Relaxed point defects in Ca3Al2P4 (C2/c)

Each is one defect in a periodic cell, named by the atoms that it adds and removes. Nearby atoms may have rearranged, and its site needn't be the most stable one. Unless it was free, the lattice is the bulk crystal's, which may come from another functional.

Si in place of one P atom (Al12Ca18P23Si, charge +1), relaxed in r2SCAN:
54
Lattice="0 -9.8208 0 -6.2801 -4.9104 -6.5371 12.6623 0 -6.3088" pbc="T T T"
Ca 6.324 -10.777 -11.271
Al 2.633 -13.526 -10.236
Al 8.906 -8.663 -10.173
P 4.372 -8.998 -10.075
P 4.938 -13.035 -9.811
Ca 4.836 -6.211 -9.843
P 1.499 -11.533 -9.492
Ca 1.578 -8.553 -9.473
P 7.721 -6.69 -9.43
Ca 7.845 -3.713 -9.445
P 8.335 -10.741 -9.22
P 2.049 -5.747 -9.218
Al 3.789 -11.038 -9.047
Ca 0.086 -13.746 -7.985
Ca 6.339 -8.903 -7.993
Al -3.735 -10.869 -7.133
Al 2.697 -6.128 -6.999
Al 8.883 -11.066 -6.946
P 4.391 -10.676 -6.783
P 10.655 -5.728 -6.844
P -1.418 -11.354 -6.686
Ca 4.891 -3.643 -6.741
Ca 11.077 -8.559 -6.61
Ca -1.49 -8.457 -6.587
P 11.193 -1.74 -6.597
P -4.985 -12.915 -6.539
P 4.954 -6.633 -6.493
P -1.929 -5.52 -6.467
Ca 1.577 -11.075 -6.261
P 1.526 -8.142 -6.312
Ca 7.856 -6.206 -6.174
Ca -4.838 -6.116 -6.25
P 7.748 -3.233 -6.186
Al -2.75 -13.176 -6.108
P -4.373 -8.895 -6.111
P 2.127 -4.039 -6.014
P 8.299 -9.011 -5.937
Al 3.803 -8.623 -5.77
Al 10.056 -3.707 -5.791
Ca 0.318 -5.997 -4.85
Ca 6.324 -0.974 -4.701
Si -1.941 -4.407 -4.145
Al 2.666 -3.637 -3.755
Ca -1.507 -11.135 -3.523
P 4.354 -8.962 -3.468
P -1.433 -8.208 -3.438
Ca 4.878 -6.14 -3.304
P 4.909 -3.106 -3.072
Ca 1.502 -8.554 -2.985
P 1.449 -1.691 -3.004
P 2.083 -5.716 -2.826
Al -2.628 -6.249 -2.741
Al 3.701 -1.164 -2.504
Ca 0.015 -3.988 -1.698

Si in place of one P atom (Al12Ca18P23Si, atomic moments summing to 0.3 μB), relaxed in r2SCAN:
54
Lattice="0 -9.8208 0 -6.2801 -4.9104 -6.5371 12.6623 0 -6.3088" pbc="T T T"
Ca 6.345 -10.724 -11.239
Al 2.643 -13.521 -10.242
Al 8.946 -8.599 -10.157
P 4.358 -8.968 -10.054
P 4.941 -13.023 -9.793
Ca 4.869 -6.172 -9.829
P 1.494 -11.527 -9.533
Ca 1.55 -8.552 -9.49
P 7.794 -6.617 -9.435
P 2.049 -5.755 -9.253
Ca 7.867 -3.657 -9.32
P 8.344 -10.67 -9.193
Al 3.786 -11.034 -9.074
Ca 0.056 -13.777 -8.081
Ca 6.347 -8.858 -8.011
Al -3.67 -11.006 -7.039
Al 2.624 -6.125 -6.999
Al 8.914 -11.045 -6.932
P -1.905 -5.759 -6.915
P 4.383 -10.671 -6.831
P 10.659 -5.747 -6.749
P -1.355 -11.498 -6.632
Ca 11.084 -8.557 -6.555
Ca -1.462 -8.548 -6.646
P 4.918 -6.608 -6.557
Ca 4.835 -3.65 -6.557
P 11.208 -1.707 -6.488
Si -4.903 -13.041 -6.364
Ca 1.556 -11.096 -6.271
P 1.479 -8.126 -6.286
Ca -4.763 -6.201 -6.339
Ca 7.842 -6.186 -6.169
P 7.761 -3.216 -6.204
P -4.292 -8.949 -6.093
P 2.008 -4.074 -6.01
P 8.296 -8.99 -5.945
Al -2.524 -3.698 -5.925
Al 3.782 -8.61 -5.849
Al 10.06 -3.692 -5.771
Ca 0.018 -5.848 -4.839
Ca 6.335 -0.962 -4.761
Al 2.603 -3.703 -3.763
P -1.976 -4.066 -3.657
P 4.35 -8.978 -3.595
Ca -1.487 -11.094 -3.436
P -1.421 -8.116 -3.406
Ca 4.828 -6.18 -3.304
P 4.899 -3.213 -3.322
Ca 1.516 -8.563 -3.18
P 1.455 -1.703 -3.062
P 2.01 -5.767 -2.78
Al -2.573 -6.124 -2.686
Al 3.75 -1.213 -2.607
Ca 0.004 -3.961 -1.61

Si in place of one P atom (Al12Ca18P23Si, charge +3), relaxed in r2SCAN:
54
Lattice="0 -9.8208 0 -6.2801 -4.9104 -6.5371 12.6623 0 -6.3088" pbc="T T T"
Ca 6.394 -10.714 -11.219
Al 2.608 -13.486 -10.182
P 4.403 -8.941 -10.052
P 4.919 -13.001 -9.77
P 8.187 -6.311 -9.813
Ca 4.818 -6.146 -9.758
P 1.486 -11.488 -9.437
Ca 1.581 -8.511 -9.399
P 8.366 -10.597 -9.192
P 2.04 -5.719 -9.207
Ca 7.711 -3.502 -9.212
Al 3.795 -10.993 -9.023
Ca 0.061 -13.731 -7.985
Ca 6.332 -8.893 -7.945
Al -3.751 -10.893 -7.121
Al 2.679 -6.111 -6.986
Al 8.899 -10.987 -6.914
P 4.405 -10.653 -6.775
Ca -1.437 -8.528 -6.689
P 10.697 -5.724 -6.704
P -5.02 -12.885 -6.578
P 4.988 -6.609 -6.551
P -2.026 -5.621 -6.603
Ca 4.843 -3.625 -6.556
P 11.189 -1.72 -6.597
P -1.446 -11.446 -6.545
Ca -4.92 -6.092 -6.507
Ca 11.107 -8.569 -6.325
P 1.525 -8.114 -6.284
Ca 1.581 -11.071 -6.222
P 7.766 -3.176 -6.189
Al -2.816 -13.251 -6.121
P -4.309 -8.865 -6.135
P 2.039 -4.056 -5.996
P 8.297 -8.939 -5.912
Ca 7.868 -6.135 -5.912
Al 3.81 -8.606 -5.778
Al 10.057 -3.64 -5.753
Ca 0.2 -5.997 -4.846
Ca 6.34 -0.952 -4.689
Si -2.679 -5.07 -4.375
Al -3.605 -8.609 -3.947
Al 2.626 -3.671 -3.764
P 4.351 -8.989 -3.473
Ca -1.51 -11.146 -3.423
P -1.295 -8.341 -3.442
Ca 4.837 -6.164 -3.309
P 4.9 -3.161 -3.175
P 1.407 -1.721 -3.052
Ca 1.544 -8.55 -3.014
P 2.019 -5.714 -2.816
Al 3.674 -1.229 -2.572
Al -2.258 -6.48 -2.501
Ca 0.029 -4 -1.602

Si in place of one P atom (Al12Ca18P23Si, charge +2, atomic moments summing to 0.4 μB), relaxed in r2SCAN:
54
Lattice="0 -9.8208 0 -6.2801 -4.9104 -6.5371 12.6623 0 -6.3088" pbc="T T T"
Ca 6.343 -10.759 -11.256
Al 2.629 -13.519 -10.234
P 4.382 -8.981 -10.081
P 4.936 -13.027 -9.813
Ca 4.836 -6.197 -9.828
P 1.499 -11.524 -9.494
Ca 1.583 -8.546 -9.472
P 7.813 -6.617 -9.473
Ca 7.785 -3.657 -9.351
P 8.342 -10.711 -9.221
P 2.052 -5.745 -9.226
Al 3.795 -11.025 -9.054
Ca 0.093 -13.752 -8.006
Ca 6.349 -8.878 -7.997
Al -3.742 -10.862 -7.132
Al 2.697 -6.133 -7.008
Al 8.888 -11.048 -6.948
P 4.407 -10.674 -6.794
P 10.679 -5.726 -6.818
P -1.414 -11.365 -6.68
Ca 4.871 -3.645 -6.705
Ca -1.474 -8.479 -6.632
P 11.196 -1.737 -6.607
P -4.985 -12.909 -6.539
Ca 11.09 -8.569 -6.538
P 4.96 -6.632 -6.501
P -1.952 -5.541 -6.453
Ca 1.59 -11.081 -6.278
P 1.528 -8.15 -6.323
Ca -4.874 -6.112 -6.277
Al -2.754 -13.181 -6.202
P 7.751 -3.222 -6.205
P -4.353 -8.878 -6.124
Ca 7.857 -6.188 -6.123
P 2.088 -4.057 -6.013
P 8.305 -8.994 -5.942
Al 3.807 -8.626 -5.784
Al 10.053 -3.689 -5.791
Ca 0.322 -6.051 -4.86
Ca 6.339 -0.971 -4.713
Si -2.07 -4.541 -4.259
Al -3.732 -8.648 -3.89
Al 2.648 -3.663 -3.767
Ca -1.527 -11.131 -3.516
P 4.345 -8.979 -3.474
P -1.401 -8.251 -3.439
Ca 4.865 -6.156 -3.328
P 4.904 -3.132 -3.117
Ca 1.504 -8.57 -2.987
P 1.425 -1.709 -3.04
P 2.053 -5.724 -2.822
Al -2.538 -6.344 -2.663
Al 3.68 -1.204 -2.597
Ca 0.012 -3.986 -1.67

Si in place of one P atom (Al24Ca36P47Si, charge -1), relaxed in r2SCAN:
108
Lattice="-12.6283 0 -0.1523 -0.0681 0 12.922 -6.3141 14.7313 -0.0761" pbc="T T T"
Ca -17.401 13.457 -0.051
Si -11.267 1.644 0.015
Ca -11.099 8.55 0.047
P -11.185 11.498 0.01
Ca -4.796 3.637 0.124
P -4.88 6.602 0.089
P -16.962 10.649 0.212
P -10.636 5.775 0.282
P -4.349 0.831 0.369
Al -8.916 1.196 0.446
Al -15.206 6.123 0.382
Al -8.883 11.03 0.456
Ca -12.632 3.942 1.45
Ca -6.32 8.841 1.531
Ca -12.637 13.755 1.458
Al -10.066 6.129 2.527
Al -16.379 11.035 2.46
Al -3.756 1.216 2.616
P -14.615 5.753 2.631
P -8.252 0.822 2.705
P -8.288 10.657 2.705
Ca -7.859 3.627 2.916
Ca -14.162 8.55 2.873
P -14.077 11.502 2.917
Ca -7.838 13.468 2.933
P -7.761 6.599 2.992
P -1.472 1.687 3.099
Ca -11.108 1.263 3.168
P -11.204 8.138 3.249
P -17.51 13.027 3.185
P -4.897 3.223 3.325
Ca -4.81 6.171 3.344
Ca -11.116 11.087 3.264
P -10.675 4.075 3.513
P -10.671 13.881 3.516
P -4.363 8.972 3.59
Al -15.208 13.519 3.625
Al -8.899 8.602 3.696
Al -2.592 3.691 3.775
Ca -12.646 5.872 4.68
Ca -6.337 0.963 4.769
Ca -6.331 10.793 4.763
Al -10.081 3.688 5.748
Al -3.766 8.598 5.833
Al -10.075 13.513 5.757
P -8.31 8.98 5.943
P -14.628 13.888 5.877
P -2.001 4.076 6.021
P -14.092 8.131 6.134
Ca -14.175 11.091 6.101
Ca -1.538 1.277 6.246
P -7.78 3.22 6.214
Ca -7.861 6.172 6.174
P -7.775 13.042 6.215
Ca -17.448 13.469 6.428
P -11.216 1.691 6.467
P -4.905 6.596 6.549
Ca -11.137 8.549 6.504
P -11.215 11.508 6.47
Ca -4.829 3.636 6.583
P -10.682 5.755 6.728
P -16.999 10.653 6.663
P -4.371 0.836 6.815
Al -8.922 1.218 6.934
Al -15.229 6.128 6.852
Al -8.913 11.039 6.925
Ca -12.649 3.934 7.922
Ca -12.664 13.763 7.924
Ca -6.348 8.847 7.996
Al -16.41 11.032 8.908
Al -10.095 6.132 8.976
Al -3.784 1.217 9.06
P -14.632 5.752 9.094
P -8.316 0.837 9.172
P -8.319 10.663 9.169
Ca -14.189 8.549 9.342
Ca -7.885 3.643 9.439
P -7.79 6.607 9.429
P -14.106 11.5 9.354
Ca -7.871 13.471 9.43
P -1.49 1.694 9.495
P -17.541 13.026 9.613
P -11.233 8.138 9.694
Ca -11.149 11.09 9.734
Ca -11.15 1.278 9.805
P -4.92 3.222 9.761
Ca -4.835 6.173 9.814
P -10.691 4.095 9.974
P -10.705 13.89 9.978
P -4.39 8.975 10.054
Al -15.241 13.509 10.082
Al -2.62 3.691 10.226
Al -8.931 8.603 10.151
Ca -6.37 0.974 11.236
Ca -12.668 5.865 11.155
Ca -6.361 10.793 11.228
Al -10.118 13.507 12.227
Al -10.132 3.662 12.25
Al -3.799 8.598 12.302
P -14.614 13.861 12.315
P -8.341 8.977 12.395
P -2.05 4.075 12.474
Ca -7.905 6.161 12.631
P -14.125 8.124 12.596
Ca -14.206 11.082 12.56
Ca -1.605 1.262 12.711
P -7.787 3.227 12.67
P -7.819 13.023 12.668
